Relaxed structures from a DFT study of interstitial Fe at the Frank partial of interstitial type in Si (Fd-3m)

They can include metastable forms and reference structures, such as a clean host or a free molecule. Learned potentials proposed many of the starting structures, and made any amorphous part.

The defect in the dipole's cell (FeSi624, net moment 2 μB), relaxed in r2SCAN:
625
Lattice="20.0514 -20.3168 -0.0005 20.2121 20.3168 -0.0013 0 0 15.3992" pbc="T T T"
Si 25.358 -12.396 0.02
Si 18.65 -9.759 0.017
Si 14.13 -9.146 0.001
Si 20.897 -9.015 0.038
Si 14.141 -6.758 0.041
Si 18.803 9.021 0.04
Si 25.597 9.161 0.01
Si 21.054 9.768 0.019
Si 14.336 12.403 0.021
Si 25.373 -10.053 0.058
Si 27.658 -9.525 0.103
Si 27.653 -7.144 0.119
Si 20.918 -6.665 0.079
Si 29.917 -6.562 0.131
Si 23.195 -5.983 0.1
Si 16.373 -5.892 0.066
Si 23.233 -3.611 0.14
Si 16.383 -3.513 0.118
Si 11.799 -2.805 0.119
Si 18.66 -2.737 0.129
Si 21.04 2.748 0.131
Si 27.884 2.712 0.117
Si 23.32 3.524 0.123
Si 16.453 3.606 0.141
Si 23.358 5.906 0.077
Si 16.5 5.982 0.101
Si 9.779 6.561 0.132
Si 18.781 6.669 0.081
Si 25.612 6.759 0.071
Si 12.044 7.143 0.12
Si 12.04 9.524 0.104
Si 14.324 10.059 0.059
Si 29.933 -4.168 0.176
Si 25.516 -2.912 0.167
Si 18.709 -0.365 0.193
Si 20.984 0.375 0.194
Si 14.166 2.897 0.169
Si 9.757 4.165 0.177
Si 25.496 -0.501 0.28
Si 14.174 0.476 0.28
Si 11.913 -0.29 0.425
Si 27.753 0.231 0.426
Si 31.333 1.373 1.448
Si 8.297 -1.335 1.471
Si 6.009 -1.134 1.596
Si 33.632 1.173 1.595
Si 19.738 -19.147 1.749
Si 35.825 -1.931 1.736
Si 33.713 -1.093 1.655
Si 5.949 1.127 1.654
Si 3.838 1.955 1.737
Si 37.803 1.982 1.73
Si 22.082 18.348 1.73
Si 19.935 19.159 1.748
Si 17.556 -15.993 1.834
Si 6.384 -4.763 1.839
Si 8.502 -3.63 1.839
Si 33.319 4.801 1.839
Si 28.868 7.449 1.817
Si 22.129 16.006 1.833
Si 24.115 -16.062 1.868
Si 19.752 -15.204 1.853
Si 26.443 -13.253 1.944
Si 13.096 -13.19 1.865
Si 19.755 -12.873 1.896
Si 15.274 -12.223 1.886
Si 21.989 -12.148 1.918
Si 15.279 -9.866 1.924
Si 10.86 -9.519 1.889
Si 17.506 -9.016 1.946
Si 10.869 -7.153 1.886
Si 33.325 -4.727 1.896
Si 35.618 -4.235 1.867
Si 31.21 3.672 1.871
Si 6.36 4.739 1.898
Fe 29.243 5.261 1.881
Si 22.204 9.025 1.946
Si 28.902 9.765 1.899
Si 24.434 9.88 1.924
Si 17.705 12.157 1.919
Si 24.435 12.24 1.886
Si 19.941 12.883 1.896
Si 26.613 13.228 1.864
Si 13.25 13.263 1.945
Si 19.934 15.215 1.852
Si 28.741 -10.443 2.032
Si 22.009 -9.813 1.961
Si 24.285 -9.189 1.986
Si 31 -7.495 2.042
Si 24.303 -6.827 2.022
Si 17.519 -6.655 1.988
Si 26.584 -6.213 2.048
Si 12.99 -6.009 1.97
Si 19.779 -5.885 2.008
Si 12.97 -3.579 2.035
Si 19.925 5.892 2.008
Si 26.819 5.98 1.979
Si 13.111 6.209 2.048
Si 22.192 6.662 1.988
Si 15.392 6.829 2.023
Si 8.695 7.495 2.042
Si 15.413 9.193 1.986
Si 17.688 9.82 1.962
Si 10.957 10.443 2.032
Si 26.616 -3.809 2.084
Si 19.808 -3.522 2.05
Si 28.897 -3.17 2.139
Si 22.094 -2.799 2.069
Si 15.231 -2.728 2.05
Si 22.116 -0.423 2.127
Si 17.571 0.425 2.126
Si 24.468 2.723 2.052
Si 17.597 2.8 2.069
Si 10.792 3.158 2.136
Si 19.886 3.528 2.051
Si 26.759 3.516 2.052
Si 13.071 3.802 2.084
Si 15.305 -0.335 2.178
Si 24.382 0.326 2.181
Si 28.798 -0.744 2.434
Si 10.876 0.721 2.426
Si 8.823 -0.066 3.333
Si 30.839 0.095 3.323
Si 5.031 -1.924 3.543
Si 34.634 1.949 3.539
Si 32.513 -1.573 3.573
Si 2.875 -1.159 3.646
Si 36.79 1.176 3.641
Si 7.149 1.598 3.574
Si 20.752 -18.343 3.678
Si 36.833 -1.138 3.659
Si 2.838 1.154 3.662
Si 29.998 6.593 3.738
Si 18.92 18.356 3.676
Si 20.827 -16.001 3.774
Si 23.045 -15.265 3.796
Si 16.467 -15.224 3.768
Si 23.079 -12.951 3.841
Si 16.435 -12.902 3.807
Si 18.646 -12.099 3.825
Si 11.972 -10.214 3.82
Si 9.709 -6.528 3.805
Si 5.179 -4.213 3.756
Si 9.726 -4.14 3.789
Si 32.241 -3.864 3.816
Si 7.444 3.882 3.82
Si 29.85 4.058 3.772
Si 34.511 4.239 3.753
Si 32.13 7.742 3.785
Si 25.594 9.156 3.845
Si 27.73 10.279 3.843
Si 21.053 12.109 3.825
Si 27.779 12.639 3.804
Si 23.266 12.916 3.806
Si 16.614 12.964 3.84
Si 23.226 15.239 3.764
Si 16.638 15.279 3.794
Si 18.856 16.013 3.772
Si 25.358 -12.396 3.87
Si 25.373 -10.053 3.909
Si 18.649 -9.76 3.868
Si 14.128 -9.15 3.853
Si 20.896 -9.016 3.889
Si 14.139 -6.761 3.893
Si 20.916 -6.667 3.93
Si 16.372 -5.893 3.918
Si 23.354 5.903 3.908
Si 18.781 6.669 3.929
Si 25.607 6.752 3.872
Si 18.803 9.02 3.889
Si 21.053 9.767 3.867
Si 14.324 10.059 3.909
Si 14.335 12.403 3.871
Si 27.658 -9.525 3.953
Si 27.653 -7.144 3.97
Si 29.918 -6.564 3.983
Si 23.193 -5.986 3.951
Si 29.933 -4.17 4.03
Si 23.229 -3.615 3.992
Si 16.382 -3.514 3.969
Si 25.511 -2.919 4.02
Si 11.799 -2.805 3.971
Si 18.659 -2.738 3.98
Si 18.708 -0.366 4.044
Si 20.983 0.373 4.044
Si 21.038 2.746 3.979
Si 27.863 2.676 4.009
Si 14.166 2.897 4.018
Si 23.319 3.52 3.968
Si 16.453 3.606 3.991
Si 9.757 4.165 4.027
Si 16.5 5.982 3.951
Si 9.779 6.561 3.982
Si 12.044 7.143 3.97
Si 12.04 9.524 3.953
Si 25.487 -0.512 4.137
Si 14.174 0.476 4.13
Si 11.913 -0.291 4.276
Si 27.741 0.215 4.3
Si 8.296 -1.334 5.322
Si 31.363 1.387 5.303
Si 6.008 -1.134 5.446
Si 33.652 1.165 5.443
Si 33.718 -1.099 5.5
Si 5.949 1.127 5.504
Si 19.736 -19.147 5.597
Si 35.829 -1.935 5.584
Si 3.838 1.955 5.588
Si 37.801 1.982 5.577
Si 22.082 18.347 5.58
Si 19.934 19.158 5.597
Si 24.114 -16.062 5.719
Si 17.557 -15.993 5.686
Si 19.753 -15.204 5.704
Si 13.086 -13.186 5.708
Si 19.755 -12.873 5.747
Si 15.27 -12.223 5.735
Si 10.816 -9.566 5.74
Si 10.859 -7.188 5.737
Si 6.381 -4.757 5.694
Si 33.325 -4.725 5.745
Si 35.619 -4.237 5.716
Si 8.501 -3.628 5.691
Si 31.154 3.699 5.665
Si 6.36 4.739 5.748
Si 33.292 4.806 5.673
Si 28.851 7.192 5.693
Si 28.903 9.584 5.735
Si 24.435 12.237 5.733
Si 19.941 12.882 5.746
Si 26.608 13.237 5.722
Si 19.934 15.214 5.702
Si 22.129 16.005 5.683
Si 26.443 -13.253 5.794
Si 21.989 -12.147 5.769
Si 15.278 -9.867 5.775
Si 22.01 -9.813 5.811
Si 24.285 -9.188 5.836
Si 17.505 -9.016 5.797
Si 17.518 -6.655 5.839
Si 12.979 -6.025 5.821
Si 26.735 6.015 5.812
Si 22.195 6.662 5.831
Si 22.204 9.024 5.794
Si 15.413 9.192 5.836
Si 17.689 9.82 5.811
Si 24.435 9.874 5.768
Si 17.706 12.156 5.768
Si 13.25 13.264 5.794
Si 28.742 -10.443 5.882
Si 31.001 -7.496 5.892
Si 24.305 -6.826 5.873
Si 26.585 -6.212 5.899
Si 19.78 -5.884 5.858
Si 26.617 -3.807 5.936
Si 12.966 -3.589 5.886
Si 19.809 -3.521 5.901
Si 22.095 -2.796 5.92
Si 15.227 -2.733 5.901
Si 24.46 2.732 5.905
Si 17.597 2.799 5.919
Si 19.886 3.528 5.9
Si 26.722 3.571 5.891
Si 13.071 3.802 5.934
Si 19.927 5.892 5.855
Si 13.112 6.209 5.898
Si 15.392 6.829 5.872
Si 8.696 7.495 5.892
Si 10.957 10.442 5.882
Si 28.898 -3.172 5.995
Si 22.116 -0.419 5.979
Si 15.303 -0.338 6.028
Si 24.38 0.336 6.032
Si 17.569 0.423 5.976
Si 10.792 3.158 5.986
Si 28.809 -0.745 6.289
Si 10.876 0.721 6.276
Si 8.823 -0.065 7.184
Si 30.851 0.099 7.167
Si 5.029 -1.923 7.394
Si 32.522 -1.572 7.421
Si 7.149 1.598 7.423
Si 34.639 1.947 7.389
Si 20.75 -18.343 7.527
Si 2.873 -1.158 7.496
Si 36.832 -1.138 7.509
Si 2.836 1.155 7.511
Si 36.795 1.175 7.492
Si 18.919 18.356 7.526
Si 20.826 -16.001 7.625
Si 23.044 -15.265 7.647
Si 16.452 -15.226 7.611
Si 5.177 -4.211 7.608
Si 9.726 -4.146 7.637
Si 29.953 4.174 7.638
Si 34.489 4.238 7.594
Si 29.989 6.565 7.632
Si 32.124 7.727 7.638
Si 27.787 12.611 7.641
Si 23.225 15.236 7.613
Si 16.64 15.277 7.644
Si 18.857 16.013 7.622
Si 23.08 -12.952 7.69
Si 16.431 -12.903 7.656
Si 25.359 -12.396 7.72
Si 18.644 -12.1 7.675
Si 11.958 -10.226 7.666
Si 18.65 -9.759 7.718
Si 14.118 -9.16 7.702
Si 20.898 -9.012 7.739
Si 14.134 -6.768 7.742
Si 9.707 -6.537 7.651
Si 32.242 -3.863 7.666
Si 7.444 3.882 7.669
Si 25.577 6.77 7.735
Si 18.804 9.02 7.738
Si 25.591 9.166 7.698
Si 21.054 9.766 7.717
Si 27.748 10.242 7.661
Si 21.054 12.108 7.674
Si 14.336 12.403 7.72
Si 23.267 12.912 7.655
Si 16.615 12.962 7.69
Si 25.374 -10.053 7.759
Si 27.659 -9.525 7.804
Si 27.654 -7.143 7.821
Si 20.921 -6.662 7.779
Si 29.919 -6.565 7.834
Si 23.2 -5.976 7.801
Si 16.368 -5.897 7.767
Si 23.24 -3.6 7.841
Si 16.38 -3.518 7.819
Si 11.798 -2.808 7.82
Si 18.657 -2.739 7.83
Si 21.033 2.746 7.831
Si 27.893 2.81 7.827
Si 23.311 3.523 7.821
Si 16.453 3.605 7.841
Si 23.338 5.904 7.764
Si 16.502 5.981 7.8
Si 9.78 6.561 7.832
Si 18.783 6.669 7.778
Si 12.044 7.142 7.82
Si 12.041 9.523 7.803
Si 14.325 10.059 7.759
Si 29.935 -4.171 7.882
Si 25.526 -2.895 7.869
Si 18.706 -0.367 7.894
Si 20.98 0.374 7.895
Si 14.166 2.896 7.868
Si 9.757 4.165 7.877
Si 25.515 -0.474 7.982
Si 14.173 0.475 7.98
Si 11.913 -0.292 8.126
Si 27.776 0.29 8.131
Si 8.296 -1.336 9.17
Si 31.376 1.358 9.165
Si 6.008 -1.132 9.295
Si 33.664 1.156 9.295
Si 19.737 -19.147 9.448
Si 35.833 -1.94 9.435
Si 33.723 -1.106 9.353
Si 5.948 1.129 9.353
Si 3.837 1.955 9.437
Si 37.802 1.982 9.429
Si 22.081 18.346 9.429
Si 19.933 19.158 9.447
Si 17.546 -15.993 9.533
Si 6.385 -4.769 9.538
Si 8.501 -3.632 9.538
Si 31.183 3.654 9.537
Si 33.299 4.79 9.537
Si 22.128 16.003 9.532
Si 24.116 -16.063 9.568
Si 19.745 -15.204 9.552
Si 26.443 -13.254 9.644
Si 13.079 -13.201 9.562
Si 19.756 -12.873 9.595
Si 15.264 -12.228 9.584
Si 21.99 -12.147 9.618
Si 15.274 -9.871 9.623
Si 10.811 -9.569 9.589
Si 17.503 -9.017 9.645
Si 10.856 -7.191 9.586
Si 33.326 -4.725 9.594
Si 35.622 -4.242 9.567
Si 6.361 4.738 9.598
Si 28.844 7.215 9.573
Si 22.203 9.025 9.646
Si 28.89 9.594 9.59
Si 24.435 9.877 9.623
Si 17.706 12.155 9.618
Si 24.436 12.237 9.585
Si 19.941 12.881 9.596
Si 26.617 13.22 9.563
Si 13.251 13.264 9.644
Si 19.934 15.213 9.551
Si 28.742 -10.443 9.731
Si 22.011 -9.812 9.66
Si 24.286 -9.186 9.685
Si 31.002 -7.498 9.742
Si 24.307 -6.823 9.722
Si 17.518 -6.656 9.688
Si 26.587 -6.207 9.748
Si 12.977 -6.028 9.67
Si 19.78 -5.883 9.707
Si 12.965 -3.591 9.735
Si 19.81 -3.52 9.75
Si 26.729 3.598 9.74
Si 19.924 5.892 9.708
Si 26.728 6.038 9.67
Si 13.113 6.208 9.748
Si 22.19 6.663 9.689
Si 15.394 6.828 9.722
Si 8.696 7.495 9.742
Si 15.414 9.192 9.686
Si 17.69 9.819 9.661
Si 10.958 10.44 9.732
Si 26.622 -3.8 9.784
Si 28.9 -3.157 9.838
Si 22.098 -2.792 9.769
Si 15.226 -2.734 9.75
Si 22.121 -0.415 9.826
Si 17.567 0.422 9.826
Si 24.467 2.741 9.753
Si 17.595 2.799 9.769
Si 10.793 3.158 9.836
Si 19.883 3.528 9.752
Si 13.072 3.802 9.784
Si 15.302 -0.339 9.878
Si 24.387 0.345 9.879
Si 28.811 -0.718 10.127
Si 10.876 0.721 10.125
Si 8.823 -0.065 11.032
Si 30.854 0.093 11.033
Si 5.03 -1.924 11.241
Si 34.64 1.946 11.244
Si 32.525 -1.576 11.276
Si 2.873 -1.159 11.345
Si 36.795 1.175 11.344
Si 7.149 1.598 11.273
Si 20.749 -18.343 11.378
Si 36.834 -1.139 11.359
Si 2.836 1.154 11.362
Si 18.921 18.355 11.376
Si 20.825 -16.001 11.471
Si 23.044 -15.265 11.494
Si 16.454 -15.226 11.467
Si 23.079 -12.951 11.54
Si 16.435 -12.904 11.502
Si 18.647 -12.099 11.522
Si 11.959 -10.227 11.514
Si 9.707 -6.535 11.5
Si 5.178 -4.213 11.45
Si 9.726 -4.145 11.486
Si 32.244 -3.866 11.517
Si 7.444 3.882 11.519
Si 29.955 4.17 11.486
Si 34.492 4.236 11.46
Si 29.991 6.562 11.491
Si 32.125 7.726 11.491
Si 27.747 10.248 11.519
Si 21.054 12.108 11.525
Si 27.787 12.614 11.494
Si 23.267 12.913 11.506
Si 16.615 12.961 11.54
Si 23.226 15.236 11.463
Si 16.641 15.276 11.495
Si 18.857 16.012 11.472
Si 25.358 -12.395 11.569
Si 25.374 -10.053 11.608
Si 18.65 -9.759 11.566
Si 14.119 -9.16 11.551
Si 20.898 -9.012 11.588
Si 14.134 -6.768 11.591
Si 20.922 -6.661 11.628
Si 23.2 -5.975 11.65
Si 16.369 -5.897 11.616
Si 23.341 5.906 11.621
Si 18.784 6.669 11.632
Si 25.581 6.774 11.601
Si 18.805 9.02 11.59
Si 25.591 9.17 11.555
Si 21.055 9.766 11.569
Si 14.325 10.058 11.608
Si 14.336 12.402 11.569
Si 27.658 -9.524 11.652
Si 27.654 -7.143 11.669
Si 29.919 -6.563 11.68
Si 29.935 -4.168 11.724
Si 23.241 -3.6 11.69
Si 16.38 -3.517 11.668
Si 25.527 -2.894 11.718
Si 11.797 -2.808 11.669
Si 18.658 -2.739 11.678
Si 18.708 -0.367 11.743
Si 20.983 0.375 11.743
Si 21.037 2.747 11.68
Si 27.892 2.813 11.676
Si 14.166 2.897 11.718
Si 23.316 3.524 11.671
Si 16.453 3.606 11.692
Si 9.757 4.165 11.726
Si 16.502 5.982 11.652
Si 9.78 6.561 11.682
Si 12.044 7.142 11.67
Si 12.041 9.523 11.653
Si 25.513 -0.473 11.83
Si 14.173 0.476 11.83
Si 11.912 -0.292 11.975
Si 27.772 0.292 11.976
Si 8.296 -1.334 13.019
Si 31.369 1.371 13.027
Si 6.008 -1.134 13.144
Si 33.659 1.161 13.148
Si 33.724 -1.103 13.206
Si 5.948 1.127 13.203
Si 19.736 -19.147 13.299
Si 35.833 -1.938 13.285
Si 3.837 1.955 13.286
Si 37.8 1.982 13.281
Si 22.082 18.347 13.28
Si 19.934 19.158 13.298
Si 24.114 -16.063 13.417
Si 17.557 -15.993 13.382
Si 19.752 -15.204 13.401
Si 13.094 -13.191 13.41
Si 19.755 -12.873 13.444
Si 15.275 -12.224 13.43
Si 10.816 -9.566 13.438
Si 10.858 -7.187 13.434
Si 6.382 -4.758 13.385
Si 33.327 -4.728 13.444
Si 35.621 -4.24 13.416
Si 8.501 -3.628 13.386
Si 31.163 3.677 13.407
Si 6.359 4.739 13.447
Si 33.292 4.8 13.4
Si 28.859 7.199 13.442
Si 28.902 9.585 13.44
Si 24.435 12.238 13.437
Si 19.941 12.882 13.446
Si 26.609 13.235 13.406
Si 19.934 15.214 13.402
Si 22.129 16.005 13.383
Si 26.443 -13.253 13.494
Si 21.989 -12.147 13.467
Si 15.279 -9.867 13.472
Si 22.01 -9.812 13.51
Si 24.285 -9.188 13.534
Si 17.505 -9.016 13.494
Si 17.52 -6.654 13.536
Si 12.979 -6.025 13.519
Si 26.741 6.026 13.533
Si 22.198 6.663 13.546
Si 22.205 9.026 13.499
Si 15.413 9.193 13.536
Si 17.689 9.82 13.512
Si 24.437 9.877 13.48
Si 17.706 12.156 13.469
Si 13.251 13.262 13.493
Si 28.742 -10.443 13.581
Si 31.001 -7.496 13.59
Si 24.305 -6.826 13.571
Si 26.585 -6.21 13.596
Si 19.781 -5.883 13.556
Si 26.619 -3.806 13.631
Si 12.966 -3.589 13.584
Si 19.81 -3.52 13.599
Si 22.097 -2.794 13.618
Si 15.227 -2.733 13.599
Si 24.468 2.737 13.603
Si 17.597 2.8 13.619
Si 19.887 3.528 13.602
Si 26.731 3.584 13.599
Si 13.071 3.802 13.634
Si 19.929 5.893 13.561
Si 13.112 6.209 13.598
Si 15.392 6.829 13.572
Si 8.696 7.495 13.591
Si 10.957 10.442 13.581
Si 28.899 -3.168 13.681
Si 22.12 -0.417 13.675
Si 15.303 -0.338 13.727
Si 24.385 0.339 13.728
Si 17.57 0.423 13.675
Si 10.792 3.158 13.686
Si 28.805 -0.739 13.967
Si 10.875 0.721 13.974
Si 8.823 -0.066 14.882
Si 30.843 0.075 14.874
Si 5.031 -1.924 15.092
Si 32.522 -1.581 15.123
Si 7.149 1.597 15.122
Si 34.637 1.948 15.097
Si 20.751 -18.343 15.227
Si 2.875 -1.159 15.195
Si 36.834 -1.139 15.211
Si 2.838 1.154 15.211
Si 36.793 1.174 15.197
Si 18.92 18.356 15.228
Si 20.827 -16.001 15.322
Si 23.045 -15.265 15.345
Si 16.466 -15.223 15.312
Si 9.709 -6.527 15.347
Si 5.179 -4.213 15.304
Si 9.725 -4.139 15.335
Si 34.51 4.238 15.302
Si 32.156 7.753 15.34
Si 27.736 10.276 15.345
Si 27.78 12.637 15.334
Si 23.226 15.239 15.314
Si 16.639 15.279 15.346
Si 18.857 16.013 15.322
Si 23.078 -12.951 15.389
Si 16.434 -12.902 15.354
Si 18.646 -12.099 15.373
Si 11.977 -10.208 15.359
Si 32.243 -3.87 15.366
Si 7.444 3.882 15.369
Si 29.888 4.108 15.355
Si 30.042 6.622 15.354
Si 21.053 12.109 15.375
Si 23.266 12.916 15.357
Si 16.614 12.963 15.391
